Relaxed point defects in C2B5N5 (P-1)

Each is one defect in a periodic cell, named by the atoms that it adds and removes. Nearby atoms may have rearranged, and its site needn't be the most stable one. Unless it was free, the lattice is the bulk crystal's, which may come from another functional.

One C vacancy (B90C35N90, charge +1, atomic moments summing to 0.7 μB), loosely relaxed in r2SCAN+rVV10:
215
Lattice="3.5873 6.4739 -6.5936 -3.5875 6.4816 6.5994 18.8705 2.1626 6.7569" pbc="T T T"
C 4.215 5.989 -4.854
C 2.998 6.651 -4.929
B 5.466 6.814 -4.812
B 7.972 6.836 -4.777
C 1.79 4.794 -1.586
B 11.809 6.133 -1.56
C 1.794 6.208 -1.593
N 13.061 6.852 -1.587
B 13.059 8.293 -1.586
B 15.558 8.296 -1.634
N 11.809 9.011 -1.559
C 1.791 9.112 -1.614
C 1.797 10.527 -1.619
N 3.029 2.55 -1.514
B 3.071 4 -1.518
B 5.565 3.981 -1.461
N 4.319 4.7 -1.468
N 6.809 4.698 -1.469
B 4.294 6.134 -1.485
B 6.801 6.139 -1.471
B 9.306 6.135 -1.509
N 3.028 6.868 -1.522
N 5.543 6.86 -1.468
N 8.053 6.856 -1.489
N 10.557 6.852 -1.534
B 3.07 8.318 -1.534
B 5.565 8.299 -1.468
B 8.06 8.296 -1.488
B 10.559 8.293 -1.533
N 4.318 9.019 -1.485
N 6.809 9.016 -1.474
N 9.308 9.013 -1.509
B 4.295 10.454 -1.491
N 14.411 6.09 1.65
N 16.911 6.073 1.619
B 15.661 6.807 1.631
B 18.152 6.792 1.636
N 18.123 8.219 1.624
N 15.658 8.253 1.633
B 16.902 8.968 1.632
C -0.612 1.63 1.673
C 0.555 2.449 1.725
C 0.42 3.888 1.726
N 10.647 3.945 1.727
N 13.16 3.934 1.676
B 14.41 4.646 1.652
C -0.804 4.651 1.664
B 11.904 4.657 1.7
C -0.61 6.058 1.675
N 11.903 6.101 1.699
C 20.659 6.72 1.744
C 0.628 6.774 1.741
B 10.649 6.823 1.726
B 13.158 6.816 1.673
C 20.663 8.116 1.746
C 0.631 8.182 1.749
N 10.652 8.267 1.727
N 13.16 8.26 1.675
C -0.567 8.888 1.668
B 19.374 8.865 1.688
B 11.908 8.982 1.701
B 14.41 8.978 1.655
C -0.576 10.323 1.665
N 19.421 10.315 1.715
N 11.918 10.425 1.704
N 14.436 10.422 1.662
N 16.957 10.419 1.65
C 0.639 11.062 1.737
B 10.661 11.145 1.729
B 13.177 11.139 1.683
B 15.696 11.134 1.658
N 1.792 1.818 1.776
N 4.342 1.805 1.81
N 6.873 1.796 1.794
B 3.086 2.534 1.799
B 5.613 2.514 1.806
B 8.136 2.51 1.775
N 3.068 3.961 1.805
N 5.606 3.953 1.809
N 8.129 3.951 1.776
B 1.788 4.648 1.774
B 4.348 4.667 1.815
B 6.872 4.668 1.797
B 9.39 4.665 1.753
N 1.828 6.098 1.795
N 4.356 6.105 1.825
N 6.876 6.109 1.801
N 9.392 6.107 1.753
B 3.116 6.829 1.822
B 5.624 6.826 1.819
B 8.137 6.826 1.779
N 3.148 8.263 1.834
N 5.639 8.268 1.823
N 8.144 8.269 1.78
B 1.909 8.968 1.798
B 4.396 8.987 1.833
B 6.894 8.988 1.804
B 9.399 8.987 1.755
N 1.87 10.418 1.797
N 4.374 10.43 1.831
N 6.887 10.432 1.804
N 9.402 10.43 1.755
B 8.146 11.149 1.781
B 3.129 11.161 1.822
B 5.633 11.152 1.82
N 3.132 12.603 1.824
N 5.632 12.597 1.818
N 8.147 12.592 1.78
N 13.222 2.542 4.944
N 15.713 2.545 4.93
B 13.23 3.982 4.949
B 15.737 3.979 4.945
N 14.488 4.704 4.947
B 14.466 6.144 4.942
N 15.712 6.863 4.944
B 13.229 8.301 4.945
B 15.736 8.299 4.94
N 14.486 9.022 4.931
B 14.465 10.462 4.928
N 13.221 11.179 4.94
N 15.712 11.181 4.922
B 13.229 12.62 4.941
B 15.737 12.617 4.929
N 14.487 13.341 4.929
N 17.002 13.349 4.947
N 10.723 2.539 4.984
B 8.222 3.978 5.036
B 10.725 3.979 4.987
C 18.238 4.051 5.024
N 9.474 4.696 5.011
N 11.979 4.699 4.968
N 17.002 4.713 4.979
B 9.473 6.137 5.012
B 11.972 6.14 4.967
B 16.961 6.164 4.976
N 8.222 6.855 5.039
N 10.723 6.857 4.988
N 13.222 6.861 4.95
C -1.797 6.958 5.002
C 18.242 6.958 5.023
B 8.222 8.296 5.04
B 10.725 8.298 4.987
C -1.793 8.371 5.009
C 18.238 8.371 5.019
N 9.474 9.015 5.013
N 11.978 9.018 4.963
N 17.001 9.031 4.959
B 9.472 10.456 5.012
B 11.971 10.459 4.961
B 16.96 10.481 4.955
N 8.222 11.174 5.039
N 10.722 11.176 4.986
C 18.242 11.276 4.995
B 10.725 12.617 4.986
C 18.239 12.689 4.999
N 11.978 13.337 4.962
B 3.214 3.984 5.124
B 5.719 3.98 5.087
N -0.558 4.713 5.064
N 1.957 4.704 5.131
N 4.465 4.7 5.109
N 6.97 4.696 5.062
C 19.451 4.793 5.097
B 1.978 6.144 5.137
B 4.473 6.141 5.113
B 6.972 6.138 5.065
B -0.517 6.164 5.07
C 19.452 6.255 5.094
N 0.732 6.863 5.132
N 3.223 6.861 5.132
N 5.721 6.857 5.091
B 0.708 8.298 5.12
B 3.214 8.302 5.132
B 5.719 8.298 5.092
N 1.957 9.023 5.14
N 4.466 9.019 5.115
N 6.97 9.015 5.067
C 19.451 9.111 5.084
B 4.472 10.459 5.114
B 6.972 10.456 5.066
C 19.452 10.573 5.072
N 5.721 11.176 5.09
C 19.452 13.431 5.061
N 13.382 8.236 8.245
B 12.104 8.955 8.243
N 12.075 10.396 8.236
N 14.564 10.405 8.227
B 13.312 11.116 8.223
B 14.624 4.654 8.284
N 7.08 6.113 8.323
N 9.609 6.105 8.279
N 12.162 6.097 8.261
N 14.776 6.091 8.287
B 5.82 6.83 8.35
B 8.342 6.823 8.3
B 10.878 6.81 8.265
B 13.445 6.803 8.263
B 16.071 6.841 8.33
N 10.851 8.248 8.26
N 8.33 8.263 8.3
N 15.9 8.269 8.295
B 7.068 8.984 8.325
B 9.587 8.973 8.277
B 14.609 8.972 8.255
C 17.081 10.367 8.345
B 15.792 11.125 8.275
N 15.834 12.557 8.27
C 17.035 4.385 8.382
B 3.304 6.835 8.395
N 5.808 8.272 8.35
C 17.082 8.993 8.356
B 10.879 8.306 11.528
B 13.375 8.326 11.552
C 14.655 9.121 11.603
C 15.865 8.419 11.67

One C vacancy (B90C35N90, charge -1, atomic moments summing to 0.5 μB), loosely relaxed in r2SCAN+rVV10:
215
Lattice="3.5873 6.4739 -6.5936 -3.5875 6.4816 6.5994 18.8705 2.1626 6.7569" pbc="T T T"
C 2.95 6.735 -4.938
C 4.174 6.046 -4.844
B 7.951 6.845 -4.784
B 5.44 6.851 -4.806
C 1.797 4.792 -1.585
B 11.817 6.14 -1.567
C 1.798 6.205 -1.584
N 13.068 6.858 -1.592
B 13.068 8.3 -1.589
B 15.569 8.299 -1.633
N 11.816 9.018 -1.565
C 1.798 9.112 -1.585
C 1.8 10.524 -1.592
N 3.036 2.55 -1.528
B 3.074 3.999 -1.527
B 5.567 3.984 -1.475
N 4.326 4.702 -1.476
N 6.817 4.703 -1.478
B 4.297 6.136 -1.491
B 6.805 6.143 -1.481
B 9.312 6.142 -1.518
N 3.037 6.868 -1.518
N 5.552 6.862 -1.47
N 8.061 6.861 -1.496
N 10.565 6.859 -1.542
B 3.075 8.318 -1.525
B 5.568 8.303 -1.474
B 8.064 8.302 -1.497
B 10.566 8.301 -1.541
N 4.327 9.02 -1.475
N 6.818 9.021 -1.478
N 9.316 9.019 -1.517
B 4.297 10.456 -1.493
C -0.693 1.725 1.646
N 14.394 6.072 1.649
N 16.888 6.074 1.62
B 15.643 6.796 1.634
B 18.134 6.798 1.636
N 15.625 8.236 1.633
N 18.093 8.211 1.615
B 16.875 8.95 1.631
C 0.512 2.497 1.745
N 10.642 3.932 1.723
N 13.155 3.916 1.679
B 11.902 4.641 1.701
B 14.412 4.625 1.651
C -0.807 4.659 1.722
B 9.383 4.654 1.746
C -0.635 6.076 1.674
N 9.38 6.097 1.746
N 11.891 6.086 1.697
B 10.639 6.811 1.723
B 13.147 6.801 1.675
N 13.14 8.248 1.678
C 20.64 8.153 1.733
N 10.637 8.256 1.724
C -0.592 8.919 1.697
B 19.346 8.881 1.658
B 9.386 8.978 1.749
B 11.895 8.972 1.704
B 14.394 8.969 1.665
N 19.37 10.284 1.658
C -0.593 10.363 1.693
N 9.389 10.422 1.749
N 11.903 10.416 1.708
N 14.415 10.412 1.681
N 16.906 10.383 1.658
B 10.651 11.135 1.729
B 13.17 11.13 1.699
B 15.688 11.127 1.688
N 1.78 1.832 1.792
N 4.33 1.811 1.81
N 6.864 1.795 1.783
B 3.055 2.54 1.808
B 5.595 2.516 1.798
B 8.126 2.503 1.765
C 0.443 3.91 1.782
N 8.122 3.945 1.766
N 3.067 3.972 1.82
N 5.599 3.957 1.802
B 1.782 4.669 1.808
B 4.332 4.673 1.816
B 6.861 4.665 1.787
N 1.818 6.119 1.827
N 4.344 6.114 1.828
N 6.864 6.107 1.791
C 0.589 6.793 1.763
B 3.088 6.842 1.836
B 5.605 6.828 1.812
B 8.124 6.82 1.77
C 20.646 6.756 1.752
C 0.612 8.204 1.781
N 3.132 8.281 1.844
N 5.625 8.273 1.816
N 8.13 8.264 1.772
B 1.879 8.991 1.82
B 4.374 8.997 1.83
B 6.877 8.988 1.794
N 1.847 10.449 1.818
N 4.357 10.442 1.828
N 6.873 10.432 1.793
C 0.608 11.118 1.759
B 8.132 11.144 1.771
B 3.099 11.18 1.824
B 5.614 11.156 1.809
N 3.115 12.62 1.824
N 5.621 12.6 1.808
N 8.137 12.587 1.77
N 13.229 2.543 4.943
N 15.72 2.542 4.924
B 15.749 3.978 4.942
N 14.495 4.702 4.942
N 15.719 6.86 4.941
N 14.493 9.021 4.948
B 14.477 10.46 4.949
N 13.228 11.18 4.948
N 15.719 11.179 4.944
B 13.241 12.62 4.949
B 15.749 12.614 4.945
N 14.494 13.34 4.936
N 10.73 2.543 4.982
B 8.23 3.985 5.033
B 10.736 3.985 4.99
B 13.242 3.984 4.954
C 18.246 4.047 5.016
N 9.481 4.703 5.012
N 11.986 4.702 4.972
N 17.009 4.71 4.963
B 9.482 6.144 5.017
B 11.984 6.144 4.98
B 14.479 6.144 4.955
B 16.969 6.161 4.981
N 8.229 6.862 5.038
N 10.73 6.861 4.995
N 13.229 6.861 4.96
C -1.791 6.955 4.996
C 18.25 6.953 5.032
B 8.23 8.304 5.038
B 10.736 8.303 4.995
B 13.243 8.302 4.964
B 15.748 8.295 4.98
C -1.79 8.368 5
C 18.246 8.367 5.04
N 9.481 9.021 5.013
N 11.985 9.021 4.97
N 17.01 9.028 4.981
B 9.481 10.462 5.011
B 11.982 10.461 4.969
B 16.971 10.477 4.987
N 8.229 11.181 5.033
N 10.729 11.18 4.985
C 18.251 11.271 5.034
B 10.735 12.621 4.985
C 18.248 12.684 5.03
N 11.985 13.34 4.962
N 17.01 13.346 4.968
B 3.217 3.988 5.115
B 5.724 3.987 5.078
N -0.549 4.713 5.075
N 1.965 4.708 5.127
N 4.473 4.706 5.102
N 6.978 4.704 5.057
C 19.457 4.788 5.091
B 1.98 6.148 5.122
B 4.477 6.147 5.102
B 6.978 6.145 5.06
B -0.513 6.161 5.06
C 19.458 6.251 5.099
N 0.739 6.865 5.117
N 3.231 6.866 5.121
N 5.729 6.864 5.083
B 0.709 8.299 5.098
B 3.217 8.307 5.117
B 5.724 8.305 5.083
N 1.964 9.026 5.126
N 4.473 9.024 5.105
N 6.977 9.022 5.061
C 19.458 9.107 5.104
B 4.477 10.465 5.103
B 6.978 10.464 5.059
C 19.459 10.57 5.103
N 5.728 11.182 5.082
C 19.459 13.425 5.089
N 15.909 8.331 8.045
B 14.662 8.989 8.141
N 13.416 8.226 8.213
B 12.142 8.93 8.239
N 12.074 10.383 8.223
N 14.557 10.437 8.181
B 13.31 11.118 8.209
B 14.586 4.608 8.297
C 16.93 4.56 8.322
N 7.074 6.103 8.323
N 9.614 6.095 8.297
N 12.188 6.089 8.304
B 5.813 6.822 8.343
B 8.348 6.81 8.309
B 10.908 6.797 8.293
B 13.55 6.778 8.302
N 10.865 8.236 8.279
N 5.803 8.264 8.344
N 8.33 8.25 8.307
B 7.067 8.971 8.324
B 9.599 8.954 8.288
C 17.029 9.002 8.26
C 17.075 10.411 8.331
B 15.79 11.153 8.252
N 15.822 12.589 8.27
N 14.829 6.005 8.367
B 16.588 6.099 8.378
B 3.29 6.835 8.382
B 10.891 8.306 11.53
B 13.385 8.322 11.553
C 14.664 9.116 11.602
C 15.872 8.413 11.673

One N vacancy (B90C36N89, charge +1), loosely relaxed in r2SCAN+rVV10:
215
Lattice="3.5873 6.4739 -6.5936 -3.5875 6.4816 6.5994 18.8705 2.1626 6.7569" pbc="T T T"
C 2.994 6.71 -4.931
C 4.199 6.003 -4.849
B 5.484 6.795 -4.794
B 7.982 6.818 -4.759
C 1.795 4.781 -1.591
B 11.813 6.126 -1.561
C 1.8 6.196 -1.592
N 13.065 6.846 -1.587
B 13.063 8.286 -1.588
B 15.563 8.289 -1.639
N 11.814 9.004 -1.559
C 1.795 9.099 -1.587
C 1.8 10.514 -1.595
N 3.033 2.538 -1.515
B 3.076 3.989 -1.515
B 5.569 3.97 -1.453
N 4.323 4.689 -1.457
N 6.814 4.689 -1.462
B 4.299 6.123 -1.471
B 6.806 6.129 -1.462
B 9.31 6.127 -1.507
N 5.548 6.848 -1.451
N 8.058 6.846 -1.482
N 10.562 6.845 -1.533
N 3.033 6.857 -1.511
B 3.076 8.307 -1.511
B 5.569 8.288 -1.451
B 8.064 8.287 -1.482
B 10.563 8.286 -1.533
N 4.324 9.007 -1.457
N 6.814 9.007 -1.463
N 9.313 9.005 -1.506
B 4.299 10.441 -1.469
N 14.403 6.115 1.649
N 16.913 6.103 1.621
B 15.655 6.832 1.629
B 18.159 6.833 1.641
N 15.652 8.275 1.629
N 18.139 8.269 1.622
B 14.397 8.99 1.649
B 16.898 8.992 1.62
N 16.925 10.442 1.623
B 15.66 11.146 1.635
C -0.59 1.705 1.666
C 0.626 2.431 1.742
N 10.645 3.953 1.725
N 13.148 3.954 1.673
C -0.566 4.549 1.677
B 11.892 4.673 1.697
B 14.39 4.677 1.65
C -0.61 6.006 1.681
N 11.897 6.113 1.699
C 0.613 6.755 1.75
B 10.642 6.832 1.725
B 13.145 6.833 1.672
C 20.66 6.752 1.748
C 20.66 8.167 1.742
N 10.646 8.273 1.727
N 13.149 8.274 1.674
C -0.607 8.85 1.675
B 11.895 8.992 1.699
B 19.387 8.966 1.676
C -0.597 10.322 1.671
N 11.901 10.433 1.702
N 14.41 10.432 1.651
N 19.428 10.427 1.677
C 0.618 11.066 1.745
B 10.645 11.15 1.727
B 13.152 11.149 1.674
N 1.855 1.775 1.802
N 4.375 1.785 1.834
N 6.887 1.789 1.803
B 3.127 2.509 1.83
B 5.635 2.507 1.823
B 8.14 2.51 1.778
C 0.626 3.852 1.753
N 3.151 3.944 1.838
N 5.641 3.948 1.824
N 8.142 3.951 1.778
B 1.906 4.646 1.805
B 4.397 4.665 1.836
B 6.892 4.668 1.803
B 9.392 4.671 1.751
N 1.849 6.094 1.807
N 4.371 6.105 1.836
N 6.885 6.108 1.804
N 9.392 6.112 1.753
B 3.12 6.828 1.831
B 5.632 6.825 1.824
B 8.138 6.83 1.779
C 0.603 8.164 1.754
N 3.145 8.262 1.837
N 5.64 8.265 1.825
N 8.141 8.271 1.781
B 1.898 8.961 1.805
B 4.395 8.984 1.837
B 6.891 8.987 1.805
B 9.392 8.99 1.754
N 1.853 10.408 1.808
N 4.371 10.423 1.838
N 6.885 10.428 1.806
N 9.394 10.431 1.755
B 3.122 11.146 1.834
B 5.631 11.144 1.827
B 8.14 11.147 1.782
N 3.145 12.581 1.842
N 5.64 12.584 1.829
N 8.143 12.588 1.783
N 13.227 2.535 4.935
N 15.719 2.536 4.901
B 13.235 3.975 4.938
B 15.745 3.971 4.916
N 14.494 4.696 4.927
N 17.009 4.703 4.929
B 14.472 6.136 4.932
B 16.97 6.154 4.945
N 15.718 6.855 4.934
B 13.234 8.294 4.95
B 15.746 8.291 4.932
N 14.493 9.014 4.944
N 17.009 9.022 4.942
B 14.471 10.455 4.933
B 16.969 10.471 4.944
N 13.226 11.172 4.948
N 15.717 11.172 4.925
B 13.234 12.613 4.941
B 15.743 12.608 4.924
N 14.492 13.333 4.924
N 17.008 13.339 4.929
N 10.727 2.532 4.981
B 8.226 3.971 5.034
B 10.729 3.972 4.982
C 18.248 4.041 4.979
N 9.479 4.69 5.009
N 11.984 4.692 4.964
B 9.475 6.131 5.01
B 11.975 6.133 4.965
N 8.226 6.848 5.037
N 10.728 6.85 4.99
C -1.792 6.944 5.003
N 13.227 6.853 4.956
C 18.25 6.946 4.988
B 8.225 8.289 5.037
B 10.728 8.291 4.988
C -1.786 8.358 4.997
C 18.246 8.359 5
N 9.478 9.008 5.014
N 11.983 9.011 4.971
B 9.475 10.449 5.011
B 11.974 10.452 4.965
N 8.226 11.167 5.038
N 10.727 11.169 4.988
C 18.249 11.264 4.987
B 10.728 12.61 4.985
C 18.246 12.677 4.992
N 11.982 13.33 4.962
B 3.218 3.973 5.133
B 5.723 3.971 5.089
N -0.554 4.701 5.082
N 1.961 4.693 5.144
N 4.47 4.691 5.113
N 6.975 4.689 5.062
C 19.459 4.779 5.061
B 1.982 6.133 5.147
B 4.477 6.131 5.115
B 6.975 6.13 5.063
B -0.512 6.151 5.085
C 19.459 6.243 5.069
N 5.725 6.849 5.09
N 0.736 6.852 5.143
N 3.227 6.851 5.136
B 0.712 8.286 5.128
B 3.218 8.292 5.136
B 5.722 8.29 5.091
N 1.961 9.012 5.146
N 4.47 9.01 5.116
N 6.974 9.008 5.065
C 19.458 9.097 5.076
B 6.975 10.449 5.064
B 4.476 10.45 5.117
C 19.458 10.561 5.075
N 5.725 11.168 5.091
C 19.459 13.415 5.065
B 14.59 4.688 8.242
N 12.068 6.116 8.236
N 14.575 6.159 8.242
B 13.297 6.827 8.239
N 13.337 8.265 8.25
B 12.056 9.001 8.243
N 12.059 10.432 8.237
N 14.561 10.418 8.241
B 13.295 11.151 8.228
C 17.067 4.614 8.346
N 7.061 6.117 8.322
N 9.567 6.117 8.271
B 5.807 6.833 8.349
B 8.31 6.834 8.294
B 10.809 6.835 8.251
B 15.821 6.818 8.298
N 8.312 8.275 8.295
N 10.82 8.275 8.253
B 7.056 8.994 8.322
B 9.558 8.996 8.271
B 14.511 9.028 8.279
B 15.802 11.139 8.289
N 15.834 12.574 8.277
C 17.087 6.04 8.351
B 3.305 6.83 8.402
N 5.806 8.274 8.35
C 17.053 8.886 8.361
C 17.04 10.285 8.356
B 10.884 8.299 11.516
B 13.382 8.316 11.525
C 14.664 9.108 11.556
C 15.873 8.405 11.655

One N vacancy (B90C36N89, charge -1), loosely relaxed in r2SCAN+rVV10:
215
Lattice="3.5873 6.4739 -6.5936 -3.5875 6.4816 6.5994 18.8705 2.1626 6.7569" pbc="T T T"
C 2.971 6.758 -4.943
C 4.185 6.043 -4.846
B 5.471 6.825 -4.808
B 7.974 6.827 -4.775
C 1.793 4.781 -1.574
B 11.814 6.131 -1.562
C 1.795 6.193 -1.582
N 13.065 6.848 -1.589
B 13.066 8.29 -1.583
B 15.567 8.29 -1.635
N 11.814 9.008 -1.556
C 1.794 9.1 -1.585
C 1.796 10.514 -1.581
N 3.032 2.54 -1.481
B 3.07 3.988 -1.504
B 5.564 3.974 -1.463
N 4.324 4.692 -1.464
N 6.815 4.693 -1.473
B 4.293 6.126 -1.489
B 6.802 6.134 -1.479
B 9.309 6.132 -1.513
N 10.562 6.849 -1.535
N 3.034 6.859 -1.519
N 5.549 6.852 -1.471
N 8.058 6.851 -1.492
B 3.072 8.308 -1.529
B 5.565 8.293 -1.477
B 8.061 8.292 -1.494
B 10.563 8.291 -1.534
N 4.325 9.01 -1.479
N 6.815 9.011 -1.478
N 9.314 9.01 -1.51
B 4.293 10.446 -1.49
N 16.943 6.051 1.55
C -0.623 1.768 1.628
B 14.422 4.646 1.612
N 14.421 6.088 1.616
B 15.69 6.79 1.597
B 18.179 6.808 1.59
N 15.663 8.243 1.62
N 18.143 8.258 1.596
B 16.907 8.984 1.627
B 19.38 8.997 1.637
N 19.414 10.462 1.618
C 0.603 2.476 1.719
N 10.652 3.94 1.727
N 13.158 3.935 1.663
C -0.599 4.605 1.688
B 11.909 4.655 1.696
N 11.907 6.095 1.692
B 10.654 6.815 1.724
B 13.167 6.807 1.661
N 13.154 8.248 1.669
C 20.649 8.191 1.724
N 10.648 8.256 1.724
B 11.904 8.968 1.701
B 14.411 8.96 1.659
C -0.6 10.349 1.724
N 11.896 10.409 1.705
N 14.4 10.401 1.678
N 16.916 10.432 1.676
B 10.646 11.132 1.73
B 13.151 11.126 1.694
B 15.653 11.126 1.695
N 1.846 1.798 1.785
N 4.369 1.793 1.822
N 6.884 1.786 1.797
B 3.109 2.52 1.814
B 5.626 2.506 1.811
B 8.137 2.502 1.775
C 0.601 3.88 1.774
N 5.642 3.947 1.813
N 8.146 3.944 1.776
N 3.144 3.955 1.834
B 1.888 4.663 1.824
B 4.389 4.666 1.823
B 6.892 4.661 1.794
B 9.4 4.658 1.752
C -0.576 6.049 1.832
N 1.878 6.112 1.818
N 4.385 6.107 1.823
N 6.893 6.102 1.795
N 9.399 6.099 1.751
C 0.636 6.782 1.818
B 3.13 6.84 1.823
B 5.637 6.825 1.809
B 8.145 6.819 1.773
C 20.649 6.761 1.759
C 0.626 8.191 1.845
N 3.155 8.278 1.834
N 5.646 8.266 1.81
N 8.146 8.26 1.774
C -0.599 8.875 1.786
B 1.897 8.985 1.835
B 4.396 8.991 1.821
B 6.893 8.982 1.793
B 9.397 8.977 1.751
N 1.854 10.438 1.827
N 4.373 10.432 1.828
N 6.885 10.424 1.797
N 9.392 10.418 1.752
C 0.607 11.104 1.77
B 5.628 11.145 1.813
B 8.138 11.139 1.776
B 3.114 11.163 1.827
N 3.141 12.598 1.831
N 5.638 12.586 1.818
N 8.139 12.58 1.779
N 13.226 2.535 4.934
N 15.718 2.533 4.909
B 13.24 3.976 4.935
B 15.748 3.968 4.911
N 14.492 4.694 4.903
N 17.007 4.7 4.928
B 14.477 6.135 4.898
B 16.968 6.15 4.937
N 15.717 6.849 4.869
N 13.226 6.853 4.921
B 13.239 8.294 4.919
B 15.743 8.284 4.937
N 11.981 9.012 4.941
N 14.489 9.013 4.888
B 11.979 10.453 4.947
B 14.475 10.451 4.919
N 13.225 11.172 4.922
N 15.716 11.17 4.932
B 13.239 12.612 4.937
B 15.747 12.605 4.945
N 14.491 13.332 4.928
N 10.727 2.534 4.985
B 8.228 3.975 5.04
B 10.734 3.975 4.99
C 18.245 4.037 5.01
N 9.479 4.693 5.016
N 11.983 4.694 4.96
B 9.479 6.134 5.017
B 11.982 6.135 4.96
N 8.227 6.852 5.041
N 10.728 6.852 4.987
C 18.247 6.943 5.011
B 8.227 8.293 5.039
B 10.733 8.293 4.982
C 18.242 8.356 5.035
N 9.478 9.011 5.009
N 17.004 9.018 4.982
B 9.478 10.452 5.007
B 16.968 10.467 4.988
N 8.226 11.171 5.035
N 10.726 11.171 4.974
C 18.247 11.262 5.04
B 10.732 12.612 4.981
C 18.245 12.676 5.04
N 11.982 13.331 4.956
N 17.006 13.337 4.974
B 3.214 3.978 5.116
B 5.721 3.977 5.083
N -0.553 4.704 5.089
N 1.962 4.698 5.132
N 4.471 4.696 5.106
N 6.976 4.694 5.063
C 19.455 4.778 5.104
B 1.976 6.138 5.136
B 4.474 6.137 5.106
B 6.976 6.135 5.064
B -0.519 6.153 5.106
C 19.455 6.239 5.097
C -1.798 6.946 5.073
N 3.227 6.856 5.128
N 5.726 6.854 5.087
B 0.705 8.289 5.134
B 3.213 8.297 5.127
B 5.721 8.295 5.087
C -1.794 8.357 5.052
N 1.961 9.016 5.146
N 4.471 9.014 5.11
N 6.975 9.012 5.064
C 19.455 9.096 5.105
B 4.473 10.455 5.107
B 6.976 10.453 5.062
C 19.455 10.558 5.107
N 5.726 11.172 5.087
C 19.456 13.415 5.11
N 0.735 6.854 5.154
B 14.647 8.778 7.962
N 14.612 10.298 8.024
B 15.708 7.12 8.112
B 13.369 11.061 8.101
C 17.026 6.169 8.193
N 13.302 8.233 8.204
B 12.074 8.967 8.215
N 12.078 10.404 8.151
N 15.843 12.547 8.246
B 14.58 4.733 8.297
C 17.035 4.713 8.254
N 7.051 6.1 8.324
N 9.548 6.094 8.289
N 12.032 6.085 8.306
B 5.803 6.822 8.349
B 8.304 6.817 8.306
B 10.8 6.813 8.287
B 13.276 6.809 8.305
N 8.306 8.259 8.303
N 10.808 8.253 8.268
B 7.058 8.98 8.328
B 9.565 8.975 8.278
B 15.808 11.066 8.287
N 14.543 6.168 8.364
B 3.299 6.827 8.393
N 5.803 8.264 8.351
C 17.071 10.295 8.575
C 17.065 8.882 8.774
B 10.889 8.297 11.52
B 13.385 8.313 11.551
C 14.662 9.107 11.611
C 15.868 8.405 11.714
